Relaxed structures: I4/mcm Mo5Si3(101) on Fd-3m LaPt2(111)

2 cells of Mo5Si3(101) on 4 of LaPt2(111), with [010] along [1-21]; the film is strained by +2.1% and −0.8% in the plane and −0.4% along its normal. The learned potential PET-MAD placed the film on the substrate, for up to three pairs of terminations. DFT then relaxed up to 6 Å on each side of the interface, with the rest of the substrate held and the rest of the film rigid, and the same atoms of each slab alone.

The interface (24 La, 60 Mo, 48 Pt and 36 Si atoms), relaxed in r2SCAN+rVV10:
168
Lattice="0 9.554 0 -11.032 0 0 0 0 40.32" pbc="T T F"
La -5.521 3.196 7.162
La -0.005 3.196 7.162
La -8.279 7.973 7.162
La -2.763 7.973 7.162
Pt -9.654 0.788 8.668
Pt -6.874 0.794 8.676
Pt -4.138 0.788 8.668
Pt -1.358 0.794 8.676
Pt -8.269 3.201 8.673
Pt -2.753 3.201 8.673
Pt -9.632 5.571 8.676
Pt -6.896 5.565 8.668
Pt -4.116 5.571 8.676
Pt -1.38 5.565 8.668
Pt -11.027 7.978 8.673
Pt -5.511 7.978 8.673
La -5.515 3.188 10.438
La 0.001 3.188 10.438
La -8.273 7.965 10.438
La -2.757 7.965 10.438
Pt -8.274 1.591 10.933
Pt -2.758 1.591 10.933
Pt -5.516 6.368 10.933
Pt 0 6.368 10.933
La -5.519 0.003 11.494
La -0.003 0.003 11.494
La -8.277 4.78 11.494
La -2.761 4.78 11.494
Pt -8.274 0 13.18
Pt -2.758 0 13.18
Pt -9.653 2.389 13.18
Pt -6.895 2.389 13.18
Pt -4.137 2.389 13.18
Pt -1.379 2.389 13.18
Pt -5.516 4.777 13.18
Pt 0 4.777 13.18
Pt -9.653 7.165 13.18
Pt -6.895 7.165 13.18
Pt -4.137 7.165 13.18
Pt -1.379 7.165 13.18
La -11.013 0 14.907
La -8.252 4.767 14.899
La -2.762 4.796 14.873
La -5.53 9.539 14.905
Pt -10.992 3.162 15.429
Pt -5.531 3.153 15.402
Pt -8.276 7.961 15.407
Pt -2.745 7.996 15.399
La -2.766 1.619 15.986
La -10.99 6.376 16.023
La -8.263 1.575 16.051
La -5.522 6.369 16.061
Pt -6.864 4.013 17.61
Pt -4.137 3.978 17.575
Pt -1.372 3.973 17.604
Pt -2.75 6.37 17.584
Pt -1.339 8.721 17.621
Pt -4.128 8.795 17.623
Pt -11.02 1.587 17.692
Pt -5.55 1.616 17.664
Pt -9.641 4.045 17.68
Pt -8.21 6.424 17.653
Pt -9.624 8.75 17.677
Pt -6.911 8.789 17.652
La -2.685 1.421 19.304
La -8.526 1.804 19.435
La -0.052 6.353 19.409
La -5.208 6.646 19.533
Pt -2.763 4.702 19.802
Pt -5.691 0.076 19.924
Pt -7.965 5.048 19.876
Pt -10.996 9.395 19.99
Mo -8.31 7.63 21.359
Si -2.029 8.238 21.622
Mo -2.712 2.93 21.766
Si -7.525 3.469 21.776
Si -9.52 0.256 21.874
Mo -3.933 0.424 21.901
Si -4.111 5.037 21.862
Mo -9.496 5.173 21.94
Mo -7.021 0.978 22.049
Si -0.305 3.469 22.09
Mo -1.57 5.7 22.074
Mo -1.016 1.013 22.238
Si -5.994 8.227 22.233
Mo -6.531 5.763 22.281
Mo -10.758 7.674 22.714
Mo -5.253 2.927 22.857
Mo -9.43 2.395 23.365
Mo -3.912 7.188 23.37
Si -8.609 6.658 23.81
Si -3.138 1.817 23.985
Mo -5.143 0.242 24.058
Si -10.617 0.264 24.148
Mo -2.629 4.326 24.121
Mo -10.637 5.046 24.115
Mo -8.14 9.068 24.108
Si -5.1 5.073 24.203
Mo -7.676 4.321 24.313
Mo -2.136 9.064 24.297
Si -7.174 1.863 24.539
Si -1.628 6.655 24.53
Mo -0.854 2.441 24.914
Mo -6.373 7.213 24.938
Mo -5.041 2.908 25.607
Mo -10.546 7.686 25.59
Si -9.746 3.454 25.949
Si -4.22 8.243 25.922
Mo -9.243 1.026 26.226
Mo -3.729 5.824 26.249
Mo -6.253 0.273 26.329
Si -0.739 0.284 26.327
Mo -0.743 5.048 26.333
Si -6.262 5.061 26.344
Mo -8.804 5.776 26.443
Mo -3.285 0.987 26.46
Si -2.804 3.448 26.713
Si -8.32 8.225 26.713
Mo -7.499 2.906 27.089
Mo -1.983 7.683 27.089
Mo -0.63 2.425 27.762
Mo -6.146 7.202 27.762
Si -5.32 1.887 28.136
Si -10.836 6.664 28.136
Mo -4.86 4.333 28.4
Mo -10.376 9.11 28.4
Mo -7.382 0.29 28.509
Si -1.895 0.28 28.486
Si -7.411 5.057 28.486
Mo -1.866 5.067 28.509
Mo -9.931 4.322 28.618
Mo -4.415 9.099 28.618
Si -9.429 1.887 28.876
Si -3.913 6.664 28.876
Mo -3.096 2.435 29.275
Mo -8.612 7.212 29.275
Mo -7.297 2.92 29.899
Mo -1.781 7.697 29.899
Si -0.955 3.435 30.317
Si -6.471 8.212 30.317
Mo -0.462 0.987 30.492
Mo -5.978 5.764 30.492
Mo -8.518 0.293 30.729
Si -3.045 0.28 30.655
Si -8.561 5.057 30.655
Mo -3.002 5.07 30.729
Mo -5.537 1.005 30.807
Mo -0.021 5.782 30.807
Si -5.001 3.455 30.904
Si -10.517 8.232 30.904
Mo -9.738 2.917 31.477
Mo -4.222 7.694 31.477
Mo -2.849 2.38 32.09
Mo -8.366 7.157 32.09
Mo -7.06 4.346 32.5
Mo -1.544 9.123 32.5
Si -7.738 1.868 32.672
Si -2.222 6.644 32.672
Mo -1.016 4.406 32.773
Mo -6.532 9.183 32.773
Mo -9.725 0.14 32.858
Mo -4.209 4.917 32.858
Si -4.032 0.207 33.007
Si -0.518 1.871 33.018
Si -9.548 4.984 33.007
Si -6.034 6.647 33.018
Mo -5.307 2.404 33.182
Mo -10.823 7.181 33.182

The strained slab of I4/mcm Mo5Si3(101) alone (60 Mo and 36 Si atoms), relaxed in r2SCAN+rVV10:
96
Lattice="0 9.554 0 -11.032 0 0 0 0 25.6" pbc="T T F"
Mo -2.836 2.847 6.998
Mo -8.351 7.624 6.998
Si -9.552 0.305 7.203
Si -7.595 3.432 7.177
Si -4.036 5.082 7.202
Si -2.079 8.209 7.177
Mo -3.912 0.423 7.28
Mo -9.428 5.2 7.28
Mo -7.043 0.917 7.48
Si -0.4 3.431 7.525
Mo -1.527 5.694 7.48
Si -5.916 8.208 7.525
Mo -1.028 0.946 7.693
Mo -6.544 5.723 7.693
Mo -5.249 2.94 8.124
Mo -10.765 7.716 8.124
Mo -9.43 2.398 8.749
Mo -3.914 7.175 8.749
Si -3.107 1.828 9.277
Si -8.623 6.605 9.277
Mo -5.101 0.237 9.445
Mo -10.617 5.014 9.445
Mo -2.585 4.265 9.455
Mo -8.101 9.042 9.455
Si -10.573 0.271 9.558
Si -5.057 5.048 9.558
Mo -7.635 4.307 9.699
Mo -2.119 9.084 9.699
Si -7.137 1.852 9.895
Si -1.621 6.629 9.895
Mo -0.838 2.43 10.308
Mo -6.354 7.207 10.308
Mo -5.016 2.895 10.963
Mo -10.532 7.672 10.963
Si -9.714 3.45 11.313
Si -4.198 8.227 11.313
Mo -9.205 1.025 11.606
Mo -3.689 5.802 11.606
Mo -6.224 0.267 11.697
Si -0.707 0.282 11.715
Mo -0.708 5.044 11.697
Si -6.223 5.059 11.715
Mo -3.267 0.991 11.835
Mo -8.783 5.768 11.835
Si -2.771 3.441 12.086
Si -8.287 8.217 12.086
Mo -7.466 2.898 12.463
Mo -1.95 7.676 12.463
Mo -0.597 2.417 13.135
Mo -6.113 7.194 13.135
Si -5.287 1.879 13.51
Si -10.803 6.656 13.51
Mo -4.827 4.325 13.774
Mo -10.343 9.102 13.774
Mo -7.349 0.282 13.882
Si -1.862 0.272 13.859
Si -7.378 5.049 13.859
Mo -1.833 5.059 13.882
Mo -9.898 4.314 13.992
Mo -4.382 9.091 13.992
Si -9.396 1.879 14.25
Si -3.88 6.656 14.25
Mo -3.062 2.428 14.649
Mo -8.579 7.204 14.649
Mo -7.264 2.912 15.272
Mo -1.748 7.689 15.272
Si -0.922 3.427 15.691
Si -6.438 8.204 15.691
Mo -0.429 0.979 15.865
Mo -5.945 5.756 15.865
Si -3.012 0.272 16.029
Si -8.528 5.049 16.029
Mo -8.485 0.285 16.103
Mo -2.969 5.062 16.103
Mo -5.503 0.997 16.181
Mo -11.019 5.774 16.181
Si -4.968 3.447 16.277
Si -10.484 8.224 16.277
Mo -9.704 2.909 16.85
Mo -4.188 7.686 16.85
Mo -2.816 2.372 17.463
Mo -8.332 7.149 17.463
Mo -7.027 4.339 17.874
Mo -1.51 9.116 17.874
Si -7.705 1.86 18.045
Si -2.189 6.637 18.045
Mo -0.983 4.398 18.147
Mo -6.499 9.175 18.147
Mo -9.692 0.132 18.231
Mo -4.176 4.909 18.231
Si -3.999 0.2 18.381
Si -0.485 1.863 18.391
Si -9.515 4.977 18.381
Si -6.001 6.64 18.391
Mo -5.274 2.396 18.556
Mo -10.79 7.173 18.556

The interface (24 La, 60 Mo, 48 Pt and 36 Si atoms), relaxed in r2SCAN+rVV10:
168
Lattice="0 9.554 0 -11.032 0 0 0 0 40.32" pbc="T T F"
La -5.521 3.196 6.941
La -0.005 3.196 6.941
La -8.279 7.973 6.941
La -2.763 7.973 6.941
Pt -9.654 0.788 8.446
Pt -4.138 0.788 8.446
Pt -6.896 5.565 8.446
Pt -1.38 5.565 8.446
Pt -6.874 0.794 8.454
Pt -1.358 0.794 8.454
Pt -8.269 3.201 8.451
Pt -2.753 3.201 8.451
Pt -9.632 5.571 8.454
Pt -4.116 5.571 8.454
Pt -11.027 7.978 8.451
Pt -5.511 7.978 8.451
La -5.515 3.188 10.216
La 0.001 3.188 10.216
La -8.273 7.965 10.216
La -2.757 7.965 10.216
Pt -8.274 1.591 10.711
Pt -2.758 1.591 10.711
Pt -5.516 6.368 10.711
Pt 0 6.368 10.711
La -5.519 0.003 11.272
La -0.003 0.003 11.272
La -8.277 4.78 11.272
La -2.761 4.78 11.272
Pt -8.274 0 12.959
Pt -2.758 0 12.959
Pt -9.653 2.389 12.959
Pt -6.895 2.389 12.959
Pt -4.137 2.389 12.959
Pt -1.379 2.389 12.959
Pt -5.516 4.777 12.959
Pt 0 4.777 12.959
Pt -9.653 7.165 12.959
Pt -6.895 7.165 12.959
Pt -4.137 7.165 12.959
Pt -1.379 7.165 12.959
La -2.738 4.801 14.639
La -10.986 9.508 14.633
La -8.325 4.785 14.703
La -5.523 9.538 14.677
Pt -2.737 7.944 15.142
Pt -5.567 3.182 15.181
Pt -0.006 3.219 15.208
Pt -8.252 7.936 15.179
La -2.75 1.633 15.81
La -8.278 1.618 15.882
La -5.585 6.334 15.905
La -10.997 6.33 16.136
Pt -2.907 6.277 17.285
Pt -4.1 8.727 17.325
Pt -1.346 8.868 17.264
Pt -10.975 1.639 17.432
Pt -5.504 1.568 17.405
Pt -4.19 3.901 17.37
Pt -6.87 8.73 17.419
Pt -9.569 8.828 17.363
Pt -1.406 3.935 17.477
Pt -9.656 3.975 17.494
Pt -6.895 3.98 17.497
Pt -8.247 6.388 17.456
La -2.594 1.533 19.328
La -8.025 1.744 19.398
Pt -5.35 9.433 19.539
Pt -10.93 9.509 19.547
Pt -3.014 4.593 19.636
La -1.487 7.072 19.609
Pt -8.383 4.866 19.719
La -5.683 6.37 19.651
Si -10.256 5.864 21.162
Si -4.978 1.185 21.442
Si -6.88 4.144 21.46
Mo -1.149 4.217 21.548
Mo -6.966 9.007 21.545
Mo -4.354 3.571 21.65
Mo -9.743 8.319 21.586
Si -1.225 9.3 21.576
Mo -3.789 8.472 21.838
Mo -9.505 3.591 21.929
Si -3.377 5.956 21.872
Si -9.073 1.12 22.096
Mo -8.12 6.339 22.408
Mo -2.65 1.608 22.567
Mo -6.827 2.078 23.019
Mo -1.245 6.926 23.012
Si -5.903 7.422 23.145
Si -0.482 2.631 23.402
Mo -5.49 5.002 23.627
Mo -2.458 4.3 23.66
Mo -10.989 0.168 23.765
Si -7.963 4.234 23.763
Mo -7.952 9.003 23.759
Si -2.433 8.99 23.809
Mo -5.023 0.174 23.902
Mo -10.544 4.982 23.935
Si -4.552 2.65 24.146
Si -9.996 7.408 24.098
Mo -9.283 2.09 24.549
Mo -3.767 6.861 24.492
Mo -2.392 1.616 25.224
Mo -7.886 6.375 25.215
Si -1.597 5.847 25.528
Si -7.106 1.06 25.575
Mo -6.6 3.49 25.817
Si -9.126 4.245 25.949
Mo -3.6 4.243 25.917
Mo -1.083 8.251 25.858
Si -3.622 9.007 25.945
Mo -0.64 3.525 26.034
Mo -6.158 8.266 26.031
Mo -9.123 9 25.951
Si -0.142 1.058 26.332
Si -5.636 5.819 26.289
Mo -4.864 1.608 26.691
Mo -10.38 6.385 26.691
Mo -9.027 2.09 27.363
Mo -3.511 6.867 27.363
Si -2.686 2.628 27.738
Si -8.201 7.405 27.738
Mo -2.225 0.182 28.002
Mo -7.742 4.959 28.002
Si -10.271 4.233 28.112
Mo -4.747 4.23 28.113
Mo -10.263 9.007 28.113
Si -4.755 9.01 28.112
Mo -7.282 0.19 28.221
Mo -1.766 4.967 28.221
Si -6.775 2.639 28.429
Si -1.259 7.416 28.429
Mo -0.467 2.088 28.863
Mo -5.983 6.865 28.863
Mo -4.666 1.601 29.514
Mo -10.182 6.378 29.514
Si -9.381 1.083 29.913
Si -3.865 5.86 29.913
Mo -8.855 3.531 30.136
Mo -3.34 8.308 30.136
Mo -5.919 4.235 30.309
Si -0.388 4.228 30.278
Si -5.904 9.004 30.278
Mo -0.403 9.012 30.309
Mo -2.889 3.548 30.393
Mo -8.405 8.325 30.393
Si -2.394 1.084 30.549
Si -7.91 5.861 30.549
Mo -7.111 1.635 30.993
Mo -1.595 6.412 30.993
Mo -0.226 2.077 31.678
Mo -5.742 6.854 31.678
Mo -4.482 0.259 32.178
Si -4.967 2.762 32.164
Mo -9.998 5.035 32.178
Si -10.483 7.539 32.164
Mo -9.325 0.203 32.417
Mo -3.809 4.98 32.417
Mo -7.126 4.283 32.48
Mo -1.61 9.06 32.48
Si -1.391 4.144 32.625
Si -6.907 8.92 32.625
Si -9.083 2.728 32.812
Si -3.567 7.504 32.812
Mo -2.685 2.008 32.883
Mo -8.201 6.785 32.883
Mo -6.894 1.682 33.419
Mo -1.378 6.459 33.419

The strained slab of I4/mcm Mo5Si3(101) alone (60 Mo and 36 Si atoms), relaxed in r2SCAN+rVV10:
96
Lattice="0 9.554 0 -11.032 0 0 0 0 25.6" pbc="T T F"
Si -4.942 1.124 6.772
Si -10.458 5.901 6.771
Si -6.853 4.295 6.923
Si -1.337 9.072 6.923
Mo -1.36 4.258 6.987
Mo -6.875 9.035 6.986
Mo -4.382 3.554 7.13
Mo -9.897 8.331 7.13
Si -8.999 1.159 7.27
Mo -9.386 3.667 7.308
Si -3.483 5.936 7.27
Mo -3.87 8.444 7.308
Mo -2.66 1.561 7.858
Mo -8.178 6.338 7.858
Mo -6.819 2.074 8.331
Mo -1.303 6.85 8.332
Si -0.438 2.635 8.62
Si -5.954 7.412 8.619
Mo -10.998 0.206 9.073
Mo -2.46 4.263 9.069
Mo -5.482 4.984 9.074
Mo -7.976 9.04 9.069
Si -7.94 4.208 9.176
Si -2.424 8.985 9.176
Mo -5.013 0.173 9.309
Mo -10.529 4.95 9.309
Si -4.543 2.621 9.527
Si -10.059 7.398 9.527
Mo -9.287 2.079 9.878
Mo -3.772 6.856 9.877
Mo -2.392 1.605 10.572
Mo -7.908 6.383 10.572
Si -7.117 1.057 10.924
Si -1.601 5.834 10.924
Mo -6.602 3.469 11.204
Mo -1.086 8.246 11.204
Si -9.134 4.219 11.327
Mo -3.612 4.231 11.318
Mo -9.128 9.008 11.318
Si -3.618 8.995 11.327
Mo -0.652 3.496 11.407
Mo -6.168 8.273 11.407
Si -0.139 1.042 11.69
Si -5.655 5.819 11.69
Mo -4.865 1.597 12.066
Mo -10.382 6.374 12.066
Mo -9.029 2.079 12.738
Mo -3.513 6.856 12.738
Si -2.687 2.617 13.113
Si -8.203 7.394 13.113
Mo -2.227 0.17 13.377
Mo -7.743 4.947 13.377
Si -10.272 4.222 13.486
Mo -4.748 4.219 13.488
Mo -10.264 8.996 13.488
Si -4.756 8.999 13.486
Mo -7.283 0.179 13.596
Mo -1.767 4.956 13.596
Si -6.776 2.628 13.803
Si -1.26 7.405 13.803
Mo -0.469 2.076 14.238
Mo -5.984 6.853 14.238
Mo -4.667 1.59 14.888
Mo -10.183 6.367 14.888
Si -9.382 1.071 15.288
Si -3.866 5.848 15.288
Mo -8.857 3.52 15.511
Mo -3.341 8.297 15.511
Mo -5.92 4.223 15.684
Si -0.389 4.216 15.652
Si -5.905 8.993 15.652
Mo -0.404 9 15.684
Mo -2.891 3.536 15.768
Mo -8.407 8.313 15.768
Si -2.396 1.072 15.924
Si -7.912 5.849 15.924
Mo -7.112 1.624 16.368
Mo -1.597 6.401 16.368
Mo -0.227 2.066 17.053
Mo -5.743 6.843 17.053
Si -4.969 2.75 17.539
Si -10.485 7.527 17.539
Mo -4.483 0.247 17.552
Mo -9.999 5.024 17.552
Mo -9.326 0.191 17.792
Mo -3.81 4.968 17.792
Mo -7.127 4.271 17.855
Mo -1.611 9.048 17.855
Si -1.393 4.132 17.999
Si -6.909 8.909 17.999
Si -9.085 2.716 18.187
Si -3.569 7.493 18.187
Mo -2.687 1.996 18.257
Mo -8.203 6.773 18.257
Mo -6.896 1.671 18.793
Mo -1.38 6.448 18.793

The interface (24 La, 60 Mo, 48 Pt and 36 Si atoms), relaxed in r2SCAN+rVV10:
168
Lattice="0 9.554 0 -11.032 0 0 0 0 40.32" pbc="T T F"
La -5.521 3.196 7.193
La -0.005 3.196 7.193
La -8.279 7.973 7.193
La -2.763 7.973 7.193
Pt -9.654 0.788 8.699
Pt -6.874 0.794 8.707
Pt -4.138 0.788 8.699
Pt -1.358 0.794 8.707
Pt -8.269 3.201 8.704
Pt -2.753 3.201 8.704
Pt -9.632 5.571 8.707
Pt -6.896 5.565 8.699
Pt -4.116 5.571 8.707
Pt -1.38 5.565 8.699
Pt -11.027 7.978 8.704
Pt -5.511 7.978 8.704
La -5.515 3.188 10.469
La 0.001 3.188 10.469
La -8.273 7.965 10.469
La -2.757 7.965 10.469
Pt -8.274 1.591 10.964
Pt -2.758 1.591 10.964
Pt -5.516 6.368 10.964
Pt 0 6.368 10.964
La -5.519 0.003 11.525
La -0.003 0.003 11.525
La -8.277 4.78 11.525
La -2.761 4.78 11.525
Pt -8.274 0 13.211
Pt -2.758 0 13.211
Pt -9.653 2.389 13.211
Pt -6.895 2.389 13.211
Pt -4.137 2.389 13.211
Pt -1.379 2.389 13.211
Pt -5.516 4.777 13.211
Pt 0 4.777 13.211
Pt -9.653 7.165 13.211
Pt -6.895 7.165 13.211
Pt -4.137 7.165 13.211
Pt -1.379 7.165 13.211
La -0.005 0.017 14.942
La -8.244 4.777 14.908
La -2.761 4.795 14.898
La -5.511 9.516 14.957
Pt -11.006 3.158 15.419
Pt -8.284 8.03 15.448
Pt -2.776 7.992 15.428
Pt -5.484 3.17 15.493
La -8.222 1.587 16.041
La -2.817 1.591 16.002
La -10.998 6.395 15.984
La -5.511 6.338 16.097
Pt -10.967 1.539 17.631
Pt -1.404 3.943 17.553
Pt -9.633 3.953 17.609
Pt -8.254 6.367 17.59
Pt -2.796 6.362 17.588
Pt -1.337 8.67 17.646
Pt -6.898 3.962 17.736
Pt -6.849 8.748 17.69
Pt -4.084 8.758 17.73
Pt -5.466 1.605 17.794
Pt -4.178 3.975 17.792
Pt -9.614 8.682 17.769
La -2.457 1.514 19.257
La -0.165 6.07 19.289
La -8.207 1.506 19.36
La -5.63 6.481 19.504
Pt -8.364 4.945 19.864
Pt -2.804 4.968 19.858
Pt -0.038 9.424 19.963
Pt -5.404 0.056 20.051
Mo -4.396 2.839 20.913
Mo -9.331 7.58 20.952
Mo -2.775 7.917 21.453
Si -7.287 8.775 21.511
Mo -8.299 3.229 21.83
Si -2.062 3.751 21.821
Si -4.007 0.568 21.944
Mo -9.409 0.747 22.04
Si -9.674 5.332 21.973
Mo -4.003 5.498 22.089
Mo -1.588 1.279 22.173
Mo -7.181 6.228 22.201
Si -0.462 8.587 22.232
Mo -6.491 1.474 22.323
Si -6.006 3.961 22.432
Mo -1.099 6.143 22.353
Mo -5.265 8.015 22.829
Mo -10.852 3.287 22.952
Mo -9.493 7.584 23.533
Mo -3.929 2.775 23.585
Si -3.128 7.026 23.945
Si -8.726 2.193 24.104
Mo -10.691 0.568 24.187
Mo -8.2 4.692 24.21
Mo -2.677 9.439 24.213
Si -5.171 0.616 24.272
Si -10.694 5.427 24.304
Mo -5.158 5.442 24.286
Mo -2.216 4.652 24.428
Mo -7.707 9.436 24.414
Si -1.683 2.198 24.663
Si -7.201 7.022 24.671
Mo -6.428 2.796 25.05
Mo -0.919 7.55 25.082
Mo -10.617 3.253 25.723
Mo -5.088 8.045 25.73
Si -4.288 3.811 26.106
Si -9.801 8.597 26.085
Mo -3.789 1.363 26.354
Mo -9.299 6.153 26.353
Si -6.311 0.625 26.467
Mo -0.799 0.622 26.469
Mo -6.315 5.399 26.469
Si -0.795 5.402 26.467
Mo -8.841 1.35 26.574
Mo -3.325 6.127 26.574
Si -8.375 3.798 26.842
Si -2.86 8.575 26.842
Mo -2.038 3.256 27.218
Mo -7.554 8.033 27.218
Mo -6.201 2.775 27.891
Mo -0.685 7.551 27.891
Si -10.892 2.236 28.265
Si -5.375 7.013 28.265
Mo -10.421 4.682 28.535
Mo -4.906 9.459 28.535
Si -7.459 0.625 28.617
Mo -1.916 0.637 28.63
Mo -7.432 5.414 28.63
Si -1.943 5.402 28.617
Mo -4.464 4.677 28.748
Mo -9.98 9.454 28.748
Si -3.951 2.252 28.979
Si -9.467 7.029 28.979
Mo -8.659 2.784 29.401
Mo -3.143 7.561 29.401
Mo -1.801 3.273 30.063
Mo -7.317 8.05 30.063
Si -6.52 3.785 30.453
Si -1.004 8.562 30.453
Mo -6.041 1.348 30.618
Mo -0.525 6.125 30.618
Si -8.622 0.621 30.78
Mo -3.082 0.672 30.818
Mo -8.598 5.449 30.818
Si -3.106 5.398 30.78
Mo -0.076 1.339 30.902
Mo -5.592 6.116 30.902
Si -10.572 3.789 31.178
Si -5.056 8.566 31.178
Mo -4.254 3.256 31.596
Mo -9.77 8.032 31.596
Mo -8.4 2.738 32.126
Mo -2.884 7.515 32.126
Mo -7.109 0.023 32.624
Mo -1.593 4.8 32.624
Si -2.114 2.299 32.65
Si -7.63 7.075 32.65
Mo -4.216 0.641 32.917
Mo -6.618 4.769 32.858
Mo -9.732 5.418 32.917
Mo -1.102 9.546 32.858
Si -9.661 0.656 33.034
Si -4.145 5.433 33.034
Si -6.1 2.29 33.147
Si -0.584 7.067 33.147

The strained slab of I4/mcm Mo5Si3(101) alone (60 Mo and 36 Si atoms), relaxed in r2SCAN+rVV10:
96
Lattice="0 9.554 0 -11.032 0 0 0 0 25.6" pbc="T T F"
Mo -4.083 2.839 6.794
Mo -9.599 7.615 6.794
Mo -8.312 3.163 7.347
Mo -2.796 7.94 7.347
Si -1.929 3.958 7.414
Si -7.445 8.735 7.413
Si -4.121 0.517 7.528
Si -9.637 5.294 7.528
Mo -9.41 0.73 7.7
Mo -3.894 5.507 7.7
Mo -1.679 1.429 7.839
Mo -7.195 6.206 7.84
Si -6.012 3.993 7.905
Si -0.496 8.77 7.904
Mo -6.511 1.496 8.017
Mo -0.995 6.273 8.017
Mo -10.804 3.264 8.566
Mo -5.288 8.041 8.565
Mo -3.938 2.829 9.227
Mo -9.454 7.606 9.227
Si -8.657 2.231 9.674
Si -3.141 7.008 9.674
Mo -8.164 4.7 9.83
Mo -2.648 9.477 9.829
Mo -10.649 0.626 9.884
Si -5.154 0.644 9.937
Si -10.67 5.421 9.937
Mo -5.132 5.403 9.884
Mo -2.176 4.682 10.1
Mo -7.692 9.459 10.1
Si -1.644 2.238 10.313
Si -7.16 7.015 10.313
Mo -6.409 2.796 10.708
Mo -0.893 7.572 10.709
Mo -10.582 3.269 11.394
Mo -5.066 8.046 11.394
Si -4.274 3.833 11.776
Si -9.79 8.611 11.776
Mo -3.763 1.38 12.005
Mo -9.279 6.157 12.005
Si -6.286 0.644 12.121
Mo -0.774 0.641 12.122
Mo -6.29 5.418 12.122
Si -0.77 5.421 12.121
Mo -8.816 1.369 12.227
Mo -3.3 6.146 12.227
Si -8.35 3.817 12.495
Si -2.834 8.594 12.495
Mo -2.013 3.275 12.872
Mo -7.529 8.052 12.872
Mo -6.176 2.793 13.544
Mo -0.66 7.57 13.544
Si -10.866 2.255 13.919
Si -5.35 7.032 13.919
Mo -10.396 4.701 14.188
Mo -4.88 9.478 14.188
Si -7.434 0.644 14.27
Mo -1.891 0.656 14.283
Mo -7.407 5.433 14.283
Si -1.918 5.421 14.27
Mo -4.439 4.696 14.402
Mo -9.955 9.473 14.402
Si -3.926 2.271 14.633
Si -9.442 7.048 14.633
Mo -8.633 2.803 15.054
Mo -3.118 7.58 15.054
Mo -1.776 3.292 15.717
Mo -7.292 8.069 15.717
Si -6.495 3.804 16.107
Si -0.979 8.581 16.107
Mo -6.016 1.367 16.272
Mo -0.5 6.144 16.272
Si -8.597 0.64 16.433
Si -3.081 5.417 16.433
Mo -3.057 0.691 16.471
Mo -8.573 5.468 16.471
Mo -0.051 1.358 16.556
Mo -5.567 6.135 16.556
Si -10.547 3.808 16.832
Si -5.031 8.585 16.832
Mo -4.229 3.275 17.25
Mo -9.745 8.051 17.25
Mo -8.375 2.757 17.779
Mo -2.859 7.534 17.779
Mo -7.083 0.042 18.278
Si -2.089 2.317 18.304
Mo -1.568 4.819 18.278
Si -7.605 7.094 18.304
Mo -1.077 0.011 18.512
Mo -6.593 4.788 18.512
Mo -4.191 0.66 18.571
Mo -9.707 5.437 18.571
Si -9.636 0.675 18.688
Si -4.12 5.452 18.688
Si -6.075 2.309 18.801
Si -0.559 7.086 18.801
